Relaxed structures from a DFT study of the aqueous equilibrium [MoO3(C2H4NO2)(OH)]²⁻ + C2H5NO2 ⇌ [MoO3(C2H4NO2)2]²⁻ + H2O; ligand, in any protonation state: glycinate

They can include metastable forms and fragments. Learned potentials proposed many of the starting structures.

A dissolved species (4 C, 8 H, 1 Mo, 2 N and 7 O atoms, charge -2, singlet), relaxed in B3LYP-D4 in a continuum of water:
22
pbc="F F F"
Mo 0.684 1.384 -0.124
N -0.603 0.541 -1.923
C -2.043 0.711 -1.687
C -2.354 0.721 -0.193
O -3.526 0.584 0.194
O -1.354 0.905 0.59
H -0.392 -0.438 -2.124
H -0.312 1.064 -2.751
H -2.366 1.686 -2.083
H -2.645 -0.065 -2.181
N 0.707 -0.961 0.263
C 1.761 -1.451 1.167
C 1.34 -1.408 2.643
O 0.108 -1.387 2.902
O 2.271 -1.448 3.494
H 0.794 -1.441 -0.635
H -0.197 -1.239 0.656
H 2.005 -2.504 0.945
H 2.681 -0.867 1.029
O 0.113 2.957 -0.636
O 2.116 1.087 -1.076
O 1.211 1.57 1.53

A dissolved species (4 C, 10 H, 1 Mo, 2 N and 8 O atoms, charge -2, singlet), relaxed in B3LYP-D4 in a continuum of water:
25
pbc="F F F"
Mo 0.503 -1.015 0.74
N -1.513 0.236 0.579
C -2.784 -0.471 0.816
C -3.243 -1.333 -0.364
O -2.64 -1.221 -1.476
O -4.235 -2.072 -0.159
H -1.417 0.969 1.287
H -1.588 0.729 -0.315
H -3.596 0.25 1.01
H -2.691 -1.106 1.706
N 1.115 1.131 -0.034
C 2.403 1.263 -0.741
C 3.608 1.219 0.208
O 4.725 0.963 -0.319
O 3.411 1.488 1.422
H 1.158 1.719 0.805
H 0.385 1.538 -0.622
H 2.496 0.473 -1.496
H 2.452 2.233 -1.266
O 2.099 -1.541 0.278
O -0.482 -2.454 0.808
O 0.638 -0.458 2.38
O -0.041 -1.075 -1.525
H -1.046 -1.081 -1.596
H 0.284 -0.386 -2.123

A dissolved species (4 C, 8 H, 1 Mo, 2 N and 7 O atoms, charge -2, singlet), relaxed in B3LYP-D4 in a continuum of water:
22
pbc="F F F"
Mo 0.237 -1.172 -1.038
N 1.843 -0.776 0.652
C 1.378 -1.214 1.976
C -0.147 -1.247 2.045
O -0.767 -1.186 0.923
O -0.709 -1.356 3.145
H 2.677 -1.298 0.376
H 2.126 0.205 0.677
H 1.723 -2.242 2.165
H 1.764 -0.58 2.787
N -0.13 1.121 -0.466
C -1.505 1.636 -0.565
C -1.915 1.971 -2.005
O -1.001 2.158 -2.852
O -3.153 2.083 -2.222
H 0.459 1.672 -1.096
H 0.216 1.303 0.477
H -1.612 2.572 0.013
H -2.209 0.908 -0.14
O 0.622 -2.868 -0.833
O -1.31 -1.123 -1.845
O 1.414 -0.568 -2.175

A dissolved species (4 C, 8 H, 1 Mo, 2 N and 7 O atoms, charge -2, singlet), relaxed in B3LYP-D4 in a continuum of water:
22
pbc="F F F"
Mo -1.135 0.729 -0.839
N -1.681 -0.246 1.247
C -1.703 -1.714 1.19
C -0.845 -2.238 0.04
O -0.486 -1.376 -0.839
O -0.56 -3.445 -0.012
H -2.605 0.117 1.492
H -1.053 0.077 1.985
H -1.368 -2.174 2.13
H -2.73 -2.06 0.999
N 0.966 0.686 0.304
C 2.177 0.479 -0.507
C 2.644 1.757 -1.215
O 3.44 1.603 -2.182
O 2.249 2.863 -0.758
H 1.054 1.592 0.773
H 0.949 -0.016 1.045
H 3.018 0.15 0.129
H 2 -0.31 -1.249
O -0.226 1.028 -2.299
O -2.727 0.217 -1.357
O -1.379 2.279 -0.076

A dissolved species (4 C, 8 H, 1 Mo, 2 N and 7 O atoms, charge -2, singlet), relaxed in B3LYP-D4 in a continuum of water:
22
pbc="F F F"
Mo 1.727 0.892 0.421
N 0.18 -0.405 1.59
C 0.287 -1.815 1.203
C 0.643 -1.916 -0.275
O 0.488 -2.984 -0.886
O 1.121 -0.846 -0.802
H 0.327 -0.289 2.595
H -0.769 -0.08 1.369
H 1.104 -2.292 1.767
H -0.635 -2.38 1.401
N -0.356 1.677 -0.492
C -1.076 1.025 -1.595
C -2.005 -0.098 -1.121
O -2.431 -0.888 -2.005
O -2.312 -0.135 0.104
H -1.015 1.832 0.276
H -0.064 2.609 -0.792
H -1.717 1.751 -2.126
H -0.362 0.624 -2.324
O 2.978 -0.077 1.163
O 2.434 1.599 -1.016
O 1.451 2.199 1.546

A dissolved species with 12 outer waters (4 C, 32 H, 1 Mo, 2 N and 19 O atoms, charge -2, singlet), relaxed in B3LYP-D4 in a continuum of water:
58
pbc="F F F"
Mo -0.638 -1.333 0.753
N -0.339 -0.406 -1.361
C -1.222 0.753 -1.537
C -1.368 1.474 -0.208
O -1.024 0.79 0.825
O -1.802 2.634 -0.141
H 0.629 -0.086 -1.449
H -0.5 -1.102 -2.099
H -0.858 1.452 -2.303
H -2.223 0.409 -1.838
N 1.592 -0.507 0.934
C 1.896 0.825 1.471
C 1.771 1.926 0.425
O 1.825 1.598 -0.79
O 1.657 3.109 0.862
H 2.097 -0.629 0.052
H 1.985 -1.21 1.564
H 2.933 0.871 1.847
H 1.233 1.048 2.314
O 0.211 -2.786 0.234
O -2.306 -1.627 0.301
O -0.593 -1.316 2.496
O 2.661 7.119 -0.849
H 3.54 6.719 -0.775
H 2.035 6.349 -0.857
O -0.854 -2.483 -3.492
H -0.713 -2.642 -4.437
H -0.542 -3.294 -3.025
O 1.235 3.167 -2.906
H 1.493 2.596 -2.133
H 2.057 3.315 -3.395
O -0.658 3.424 2.382
H 0.244 3.359 1.994
H -1.225 3.219 1.608
O -0.771 1.102 3.993
H -0.751 0.306 3.42
H -0.762 1.874 3.381
O 0.868 5.058 -0.864
H 0.928 4.566 -1.712
H 1.161 4.373 -0.208
O 2.43 -3.875 1.42
H 1.636 -3.487 0.982
H 3.155 -3.695 0.804
O -3.319 -2.288 -2.191
H -2.514 -2.276 -2.753
H -2.994 -2 -1.307
O 1.71 1.095 5.182
H 0.808 1.101 4.776
H 1.549 1.079 6.137
O -0.213 -4.509 -1.772
H 0.532 -5.124 -1.839
H -0.009 -3.91 -1.005
O -3.303 -4.181 1.082
H -3.213 -4.59 0.192
H -2.987 -3.267 0.93
O -2.966 -5.007 -1.593
H -3.219 -4.096 -1.872
H -1.986 -4.987 -1.652

A dissolved species with 12 outer waters (4 C, 32 H, 1 Mo, 2 N and 19 O atoms, charge -2, singlet), relaxed in B3LYP-D4 in a continuum of water:
58
pbc="F F F"
Mo -0.616 -1.23 1.187
N -0.681 -0.168 -0.872
C -1.659 0.927 -0.847
C -1.651 1.561 0.533
O -1.091 0.855 1.452
O -2.156 2.672 0.742
H 0.24 0.224 -1.086
H -0.9 -0.828 -1.621
H -1.455 1.689 -1.611
H -2.668 0.525 -1.023
N 1.579 -0.317 1.09
C 1.918 1.052 1.501
C 1.645 2.078 0.408
O 1.674 1.682 -0.792
O 1.437 3.269 0.769
H 1.976 -0.494 0.165
H 2.062 -0.968 1.713
H 2.994 1.134 1.736
H 1.361 1.318 2.406
O 0.225 -2.596 0.472
O -2.313 -1.596 0.924
O -0.341 -1.299 2.914
O -4.458 -0.016 1.611
H -5.238 -0.548 1.398
H -3.694 -0.589 1.368
O 0.152 0.271 -4.198
H 0.996 0.067 -3.732
H -0.444 -0.454 -3.916
O 0.557 2.831 -3.011
H 0.222 2.027 -3.462
H 0.997 2.473 -2.203
O 2.041 -2.366 3.929
H 2.315 -2.851 3.12
H 1.187 -1.961 3.665
O 2.565 -3.659 1.458
H 3.282 -3.222 0.974
H 1.739 -3.299 1.056
O 1.243 -2.741 -2.022
H 0.903 -2.747 -1.092
H 1.763 -3.553 -2.116
O -0.291 1.153 4.502
H -0.318 0.373 3.914
H -0.325 1.93 3.902
O -0.018 4.83 -1.024
H 0.515 4.3 -0.386
H -0.041 4.261 -1.817
O -1.15 -2.12 -3.356
H -0.335 -2.487 -2.95
H -1.877 -2.331 -2.724
O -0.399 3.53 2.866
H -1.163 3.31 2.292
H 0.354 3.471 2.234
O 2.437 -0.301 -2.665
H 2.087 -1.163 -2.345
H 2.279 0.335 -1.937
O -3.175 -2.544 -1.505
H -3.41 -3.474 -1.37
H -2.88 -2.224 -0.618
